Relaxed crystal structures

AlSi4C4N (Pmc21), relaxed in r2SCAN:
{"group": "Pmc2_1", "cell": {"a": 3.079, "b": 26.681, "c": 5.042}, "sites": [["Al", "2a", 0, 0.067, 0.014], ["Si", "2a", 0, 0.2674, 0.0005], ["Si", "2a", 0, 0.4668, 0.0012], ["Si", "2a", 0, 0.6665, 0.0013], ["Si", "2a", 0, 0.8656, 0.006], ["Si", "2b", 0.5, 0.1677, -0.0018], ["Si", "2b", 0.5, 0.3671, 0.001], ["Si", "2b", 0.5, 0.5666, 0.0012], ["Si", "2b", 0.5, 0.7664, 0.0015], ["Al", "2b", 0.5, 0.9653, 0.0216], ["N", "2a", 0, 0.0695, 0.3981], ["C", "2a", 0, 0.2668, 0.3768], ["C", "2a", 0, 0.4666, 0.3771], ["C", "2a", 0, 0.6661, 0.3771], ["C", "2a", 0, 0.8644, 0.375], ["C", "2b", 0.5, 0.1663, 0.3756], ["C", "2b", 0.5, 0.3668, 0.3771], ["C", "2b", 0.5, 0.5664, 0.3772], ["C", "2b", 0.5, 0.7655, 0.3772], ["N", "2b", 0.5, 0.9684, 0.3983]]}
